Relaxed structures: I41/a CaZnF4(112) on Fm-3m CaF2(111)

1 cell of CaZnF4(112) on 4 of CaF2(111), with [11-1] along [1-21]; the film is strained by +3.6% and +0.7% in the plane and −2.7% along its normal. The learned potential PET-MAD placed the film on the substrate, for up to three pairs of terminations. DFT then relaxed up to 6 Å on each side of the interface, with the rest of the substrate held and the rest of the film rigid, and the same atoms of each slab alone.

The interface (36 Ca, 96 F and 12 Zn atoms), relaxed in r2SCAN+rVV10:
144
Lattice="0 6.6465 0 -7.6747 0 0 0 0 50.4" pbc="T T F"
F -7.67 0.002 7.394
F -3.833 0.002 7.394
F -5.752 3.325 7.394
F -1.914 3.325 7.394
Ca -5.754 1.106 8.203
Ca -1.917 1.106 8.203
Ca -7.673 4.429 8.203
Ca -3.835 4.429 8.203
F -7.67 2.216 8.993
F -3.833 2.216 8.993
F -5.752 5.539 8.993
F -1.914 5.539 8.993
F -5.756 1.107 10.536
F -1.918 1.107 10.536
F -3.837 4.431 10.536
F 0 4.431 10.536
Ca -3.841 2.215 11.32
Ca -0.004 2.215 11.32
Ca -5.76 5.538 11.32
Ca -1.922 5.538 11.32
F -5.756 3.322 12.108
F -1.919 3.322 12.108
F -3.837 6.645 12.108
F 0 6.645 12.108
F -3.837 2.216 13.679
F 0 2.216 13.679
F -5.756 5.539 13.679
F -1.919 5.539 13.679
Ca -3.837 0 14.463
Ca 0 0 14.463
Ca -5.756 3.323 14.463
Ca -1.919 3.323 14.463
F -5.756 1.108 15.246
F -1.919 1.108 15.246
F -3.837 4.431 15.246
F 0 4.431 15.246
F -3.837 0 16.813
F 0 0 16.813
F -5.756 3.323 16.813
F -1.919 3.323 16.813
Ca -5.756 1.108 17.596
Ca -1.919 1.108 17.596
Ca -3.837 4.431 17.596
Ca 0 4.431 17.596
F -3.837 2.216 18.379
F 0 2.216 18.379
F -5.756 5.539 18.379
F -1.919 5.539 18.379
F -5.761 1.116 19.948
F -7.671 4.421 19.944
F -3.844 4.424 19.942
F -1.915 1.118 19.951
Ca -3.832 2.217 20.723
Ca -0.008 2.211 20.731
Ca -5.76 5.541 20.719
Ca -1.917 5.544 20.729
F -5.753 3.32 21.533
F -1.928 3.362 21.521
F -7.674 6.622 21.51
F -3.839 6.637 21.478
F -0.073 2.166 23.047
F -3.777 2.165 23.072
F -5.741 5.575 23.078
F -1.934 5.608 23.123
Ca -3.859 0.002 23.836
Ca -5.752 3.342 23.836
Ca -1.914 3.33 23.872
Ca -7.662 6.646 23.891
F -7.656 4.372 24.508
F -5.823 1.24 24.611
F -3.844 4.332 24.619
F -1.853 1.163 24.928
F -4.095 6.555 26
F -1.748 3.622 26.233
F -7.366 6.287 26.164
F -5.907 3.499 26.349
Zn -7.659 4.429 26.696
Ca -5.74 1.113 26.945
Zn -1.933 1.308 26.933
Ca -3.801 4.554 26.965
F -3.639 2.175 27.361
F -0.172 1.875 27.563
F -2.129 6.138 27.608
F -5.434 5.779 28.112
F -0.272 4.409 28.607
F -5.51 1.746 29.176
F -3.403 4.17 29.168
F -2.017 1.48 29.502
Zn -3.74 2.347 29.739
Ca -7.607 2.5 29.848
Ca -1.789 5.754 29.827
Zn -5.667 5.885 30.021
F -7.386 0.114 30.232
F -6.033 4.086 30.609
F -3.913 6.502 30.571
F -1.444 3.814 31.004
F -4.021 2.399 31.658
F -7.182 2.11 32.074
F -1.574 6.36 32.086
F -5.821 6.071 32.463
Zn -7.524 0.327 32.735
Ca -3.702 0.422 32.829
Ca -5.606 3.693 32.816
Zn -1.785 3.787 32.907
F -3.485 4.691 33.181
F -2.121 2.003 33.568
F -0.058 4.399 33.558
F -5.281 1.719 33.986
F -0.184 0.303 34.64
F -3.344 0.015 35.057
F -5.412 4.264 35.069
F -1.984 3.976 35.445
Zn -3.686 4.878 35.718
Ca -1.769 1.598 35.798
Ca -7.54 4.974 35.811
Zn -5.622 1.692 35.89
F -7.322 2.595 36.163
F -3.895 2.304 36.54
F -5.958 6.554 36.55
F -1.444 6.27 36.969
F -4.021 4.855 37.622
F -1.572 2.233 38.029
F -7.197 4.59 38.06
F -5.726 1.923 38.366
Zn -7.472 2.734 38.641
Ca -3.655 2.926 38.837
Ca -5.586 6.164 38.76
Zn -1.635 6.245 38.893
F -3.395 0.473 39.187
F -7.648 0.415 39.419
F -2.119 4.525 39.589
F -5.174 4.268 39.977
F -0.069 2.93 40.536
F -5.389 0.309 40.932
F -3.196 2.417 41.066
Zn -3.533 0.505 41.351
F -1.714 6.532 41.378
Ca -7.384 1.063 41.839
Ca -1.629 4.1 41.797
Zn -5.53 4.284 41.895
F -7.173 5.288 42.218
F -3.81 5.225 42.258
F -5.772 2.539 42.548
F -1.082 2.356 42.971

The strained slab of I41/a CaZnF4(112) alone (12 Ca, 48 F and 12 Zn atoms), relaxed in r2SCAN+rVV10:
72
Lattice="0 6.6465 0 -7.6747 0 0 0 0 30.72" pbc="T T F"
F -4.387 6.324 6.716
F -7.372 6.147 7.13
F -1.646 3.464 7.438
F -5.969 3.412 7.469
Ca -5.754 0.977 7.836
Zn -7.607 4.413 7.799
Ca -3.842 4.58 7.878
Zn -1.931 1.53 8.323
F -3.748 2.147 8.275
F -2.269 6.266 8.612
F -0.075 1.718 8.741
F -5.411 5.75 9.139
F -0.292 4.413 9.707
F -3.357 4.156 10.083
F -5.486 1.63 10.241
F -2.073 1.566 10.484
Zn -3.827 2.437 10.79
Ca -1.815 5.754 10.84
Ca -7.554 2.512 10.913
Zn -5.673 5.94 11.036
F -7.415 0.111 11.299
F -5.938 4.085 11.612
F -3.897 6.449 11.637
F -1.445 3.824 12.05
F -4.022 2.409 12.704
F -7.183 2.121 13.12
F -1.575 6.37 13.133
F -5.822 6.082 13.509
Zn -7.524 0.337 13.781
Ca -3.703 0.433 13.875
Ca -5.607 3.704 13.862
Zn -1.786 3.798 13.954
F -3.485 4.701 14.227
F -2.122 2.014 14.614
F -0.059 4.41 14.604
F -5.282 1.729 15.033
F -0.184 0.314 15.686
F -3.345 0.026 16.103
F -5.413 4.275 16.115
F -1.985 3.986 16.491
Ca -1.77 1.609 16.844
Zn -3.687 4.889 16.764
Zn -5.623 1.703 16.936
Ca -7.541 4.984 16.857
F -7.323 2.606 17.209
F -3.896 2.315 17.586
F -5.959 6.565 17.596
F -1.445 6.28 18.015
F -4.022 4.865 18.668
F -1.573 2.244 19.076
F -7.198 4.601 19.106
F -5.727 1.934 19.412
Zn -7.473 2.744 19.687
Ca -5.587 6.175 19.806
Ca -3.656 2.936 19.883
Zn -1.636 6.255 19.939
F -3.396 0.484 20.233
F -7.649 0.426 20.465
F -2.12 4.535 20.635
F -5.175 4.278 21.023
F -0.069 2.941 21.582
F -5.39 0.319 21.978
F -3.197 2.427 22.112
Zn -3.534 0.516 22.397
F -1.715 6.543 22.424
Ca -1.63 4.111 22.843
Ca -7.385 1.074 22.885
Zn -5.531 4.295 22.941
F -3.811 5.236 23.304
F -7.174 5.298 23.264
F -5.773 2.55 23.594
F -1.083 2.366 24.017
